Relaxed surfaces of FeRbF6 (R-3)

Miller indices refer to the conventional cell with roughly a = 7.5 Å, c = 7.6 Å. A slab's termination, or an adsorbate's site, needn't be the most stable one. Unless it was free, the lattice is the bulk crystal's, which may come from another functional.

A (11-20) slab (36 F, 6 Fe and 6 Rb atoms), relaxed in r2SCAN+U:
48
Lattice="6.5449 0 0 -1.9282 9.7249 0 0 0 26.0999" pbc="T T F"
F 0.526 0.973 7.946
F -0.438 5.835 7.946
F 5.424 3.46 8.273
F 4.46 8.322 8.273
F 4.852 0.389 8.963
F 3.888 5.252 8.963
Fe 6.541 0.002 9.294
Fe 5.577 4.864 9.294
Rb 2.794 2.425 9.4
Rb 1.83 7.288 9.4
F 0.719 4.471 9.629
F -0.245 9.334 9.629
F 0.137 1.413 10.34
F -0.827 6.276 10.34
F 5.061 3.895 10.674
F 4.096 8.757 10.674
F 3.81 0.943 11.67
F 2.846 5.805 11.67
F 2.195 3.424 12.049
F 1.231 8.287 12.049
F 1.599 0.37 12.674
F 0.635 5.233 12.674
Fe 3.272 0 13.05
Rb -0.482 2.431 13.05
Fe 2.308 4.862 13.05
Rb -1.446 7.294 13.05
F 3.981 4.492 13.426
F 3.017 9.355 13.426
F 3.386 1.438 14.051
F 2.422 6.301 14.051
F 1.771 3.92 14.43
F 0.806 8.782 14.43
F 0.52 0.968 15.426
F -0.444 5.83 15.426
F 5.444 3.449 15.76
F 4.48 8.312 15.76
F 4.861 0.391 16.471
F 3.897 5.254 16.471
Rb 2.787 2.437 16.7
Rb 1.823 7.3 16.7
Fe -0.96 4.861 16.806
Fe -1.924 9.723 16.806
F 0.729 4.473 17.137
F -0.235 9.336 17.137
F 0.157 1.403 17.827
F -0.808 6.265 17.827
F 5.055 3.89 18.154
F 4.091 8.752 18.154

A (41-50) slab (96 F, 16 Fe and 16 Rb atoms), relaxed in r2SCAN+U:
128
Lattice="12.3995 0 0 5.8915 13.5811 0 0 0 28.3202" pbc="T T F"
F 12.335 1.465 7.989
F 15.282 8.254 7.988
F 3.344 5.797 8.08
F 6.287 12.588 8.079
Fe 12.492 0.264 9.248
F 13.733 6.684 9.175
Fe 15.438 7.054 9.248
F 16.678 13.475 9.177
F 1.818 0.642 9.342
F 5.553 4.097 9.349
F 4.764 7.433 9.344
F 8.499 10.887 9.349
Rb 1.593 3.664 9.38
Rb 4.539 10.455 9.381
F 5.994 1.646 9.455
F 8.939 8.437 9.455
F 12.171 1.527 10.441
F 15.115 8.318 10.44
F 3.976 2.559 10.519
F 3.221 5.866 10.545
F 6.922 9.349 10.519
F 6.167 12.656 10.544
Fe 5.704 2.91 10.62
Fe 8.649 9.7 10.62
F 7.423 3.271 10.723
Rb 7.101 6.335 10.688
F 10.369 10.061 10.723
Rb 10.047 13.126 10.687
F 8.229 0.146 10.777
F 11.636 4.486 10.819
F 11.175 6.937 10.777
F 14.582 11.276 10.818
F 5.383 4.174 11.807
F 8.329 10.964 11.806
F 5.848 1.723 11.915
F 9.605 5.366 11.896
F 8.793 8.513 11.915
F 12.551 12.157 11.895
Fe 11.321 5.732 12.023
Fe 14.267 12.523 12.023
Rb 9.877 2.306 12.077
F 13.043 6.077 12.139
Rb 12.822 9.096 12.077
F 15.989 12.868 12.139
F 1.588 3.184 12.211
F 4.534 9.974 12.211
F 2.08 0.734 12.301
F 5.025 7.525 12.301
F 8.059 0.172 13.238
F 11.005 6.963 13.238
F 11.468 4.519 13.29
F 14.413 11.309 13.289
F 12.436 1.601 13.377
F 15.382 8.391 13.377
Fe 1.745 1.985 13.485
Rb 3.232 5.372 13.462
Fe 4.691 8.775 13.486
Rb 6.178 12.163 13.462
F 3.457 2.36 13.591
F 7.233 6.003 13.56
F 6.402 9.151 13.591
F 10.179 12.794 13.56
F 7.733 3.555 13.651
F 10.679 10.345 13.651
F 1.413 3.235 14.67
F 5.689 4.43 14.729
F 4.358 10.026 14.67
F 8.635 11.221 14.729
F 1.912 0.787 14.76
Fe 7.401 4.806 14.835
F 4.858 7.578 14.76
Fe 10.346 11.596 14.835
Rb 5.913 1.418 14.858
F 9.109 5.19 14.943
Rb 8.859 8.209 14.858
F 12.054 11.98 14.943
F 10.077 2.272 15.031
F 13.023 9.062 15.031
F 13.486 6.618 15.083
F 16.431 13.409 15.082
F 7.066 6.056 16.019
F 10.012 12.847 16.019
F 7.557 3.607 16.109
F 10.503 10.398 16.109
F 8.502 0.713 16.181
Rb 11.668 4.485 16.243
F 11.448 7.504 16.182
Rb 14.614 11.275 16.243
Fe 10.224 1.058 16.297
Fe 13.17 7.849 16.297
F 11.94 1.424 16.425
F 3.298 5.068 16.405
F 14.886 8.214 16.425
F 6.244 11.858 16.405
F 3.762 2.617 16.514
F 6.708 9.407 16.514
F 9.909 2.305 17.502
F 13.316 6.644 17.543
F 12.855 9.095 17.502
F 16.261 13.435 17.543
Rb 2.044 0.456 17.632
F 1.722 3.52 17.598
Rb 4.99 7.246 17.633
F 4.668 10.311 17.597
Fe 3.442 3.881 17.7
Fe 6.388 10.671 17.7
F 5.924 0.924 17.775
F 5.169 4.232 17.801
F 8.87 7.715 17.776
F 8.115 11.022 17.801
F 9.374 5.264 17.879
F 12.321 12.054 17.88
Rb 7.552 3.127 18.94
F 3.152 5.144 18.865
Rb 10.498 9.917 18.94
F 6.098 11.935 18.865
F 3.593 2.694 18.971
F 7.327 6.149 18.978
F 6.538 9.484 18.971
F 10.273 12.939 18.976
F 7.812 0.106 19.145
Fe 9.053 6.526 19.072
F 10.759 6.896 19.143
Fe 11.998 13.317 19.072
F 5.802 0.994 20.241
F 8.75 7.784 20.241
F 9.21 5.326 20.331
F 12.154 12.117 20.332

A (10-10) slab (60 F, 10 Fe and 10 Rb atoms), relaxed in r2SCAN+U:
80
Lattice="7.4469 0 0 0 14.8039 0 0 0 27.2557" pbc="T T F"
F 7.078 1.24 7.968
F 7.078 8.642 7.968
F 0.982 6.568 8.339
F 0.983 13.97 8.34
F 6.058 6.588 8.977
F 6.059 13.989 8.977
Fe 7.435 0.204 9.328
Fe 7.435 7.606 9.328
Rb 7.423 3.919 9.448
Rb 7.423 11.321 9.448
F 1.375 1.234 9.704
F 1.375 8.636 9.704
F 3.327 5.877 10.112
F 3.327 13.279 10.112
F 6.415 1.239 10.335
F 6.415 8.641 10.335
F 4.706 3.82 10.425
F 4.706 11.222 10.425
F 0.356 6.589 10.728
F 0.357 13.991 10.728
F 2.333 3.822 11.088
F 2.333 11.224 11.088
Rb 3.715 1.13 11.493
Fe 3.715 4.846 11.46
Rb 3.715 8.532 11.493
Fe 3.715 12.248 11.461
F 5.107 5.855 11.825
F 5.107 13.257 11.825
F 7.084 3.51 12.261
F 7.084 10.912 12.261
F 2.722 5.856 12.501
F 2.722 13.258 12.502
F 1.021 1.457 12.621
F 1.021 8.859 12.621
F 4.094 3.803 12.824
F 4.094 11.205 12.825
F 6.079 1.439 13.24
F 6.078 8.841 13.24
Fe 0 2.467 13.628
Rb 0 6.168 13.628
Fe 0 9.869 13.628
Rb 0 13.57 13.628
F 1.368 3.496 14.016
F 1.368 10.898 14.016
F 3.353 1.132 14.431
F 3.353 8.534 14.431
F 6.426 3.477 14.634
F 6.426 10.879 14.634
F 4.724 6.48 14.754
F 4.725 13.882 14.754
F 0.363 1.424 14.995
F 0.363 8.826 14.995
F 2.34 6.481 15.431
F 2.34 13.883 15.431
Fe 3.732 0.088 15.795
Rb 3.732 3.805 15.763
Fe 3.732 7.49 15.795
Rb 3.732 11.207 15.763
F 5.114 1.112 16.168
F 5.114 8.514 16.168
F 7.09 5.748 16.527
F 7.09 13.15 16.527
F 2.741 1.114 16.831
F 2.741 8.516 16.831
F 1.031 3.696 16.921
F 1.032 11.098 16.921
F 4.119 6.46 17.143
F 4.12 13.862 17.143
F 6.072 3.7 17.552
F 6.072 11.103 17.552
Rb 0.024 1.015 17.808
Rb 0.024 8.417 17.808
Fe 0.012 4.731 17.927
Fe 0.012 12.133 17.927
F 1.388 5.749 18.279
F 1.388 13.151 18.279
F 6.464 5.768 18.916
F 6.465 13.17 18.916
F 0.369 3.694 19.287
F 0.369 11.096 19.287

A (01-12) slab (48 F, 8 Fe and 8 Rb atoms), relaxed in r2SCAN+U:
64
Lattice="7.4469 0 0 0 9.9142 0 0 0 28.6797" pbc="T T F"
F 7.112 1.846 7.942
F 7.113 6.805 7.94
F 1.41 3.38 8.821
F 1.409 8.34 8.823
F 6.413 3.911 9.109
F 6.412 8.869 9.107
Fe 0.009 2.557 9.481
Fe 0.008 7.515 9.48
Rb 3.717 0.09 9.655
Rb 3.715 5.047 9.657
F 1.036 1.182 9.912
F 1.035 6.14 9.912
F 6.074 1.705 10.192
F 6.072 6.661 10.188
F 0.348 3.248 11.075
F 0.344 8.205 11.075
F 3.363 2.502 11.186
F 3.362 7.461 11.184
F 5.1 4.01 12.075
F 5.1 8.967 12.074
F 2.716 4.556 12.393
F 2.717 9.515 12.392
Rb 0.004 0.722 12.668
Rb 0.004 5.678 12.668
Fe 3.725 3.17 12.777
Fe 3.725 8.128 12.775
F 4.733 1.784 13.148
F 4.733 6.741 13.145
F 2.348 2.332 13.465
F 2.348 7.29 13.463
F 7.081 3.158 14.329
F 7.082 8.115 14.328
F 4.088 3.844 14.352
F 4.089 8.8 14.351
F 1.376 4.668 15.216
F 1.375 9.627 15.215
F 6.437 0.26 15.532
F 6.438 5.217 15.535
Fe 7.445 3.831 15.904
Fe 7.445 8.788 15.903
Rb 3.719 1.322 16.012
Rb 3.72 6.28 16.012
F 1.007 2.443 16.288
F 1.007 7.402 16.287
F 6.071 2.991 16.606
F 6.071 7.948 16.604
F 0.361 4.497 17.495
F 0.361 9.456 17.494
F 3.379 3.753 17.605
F 3.375 8.71 17.605
F 5.097 0.339 18.488
F 5.098 5.297 18.491
F 2.688 0.862 18.768
F 2.688 5.818 18.768
Rb 0.006 1.954 19.025
Rb 0.008 6.911 19.022
Fe 3.715 4.444 19.2
Fe 3.714 9.401 19.199
F 4.759 3.09 19.572
F 4.757 8.047 19.571
F 2.315 3.618 19.856
F 2.314 8.578 19.858
F 4.059 0.198 20.738
F 4.057 5.153 20.74
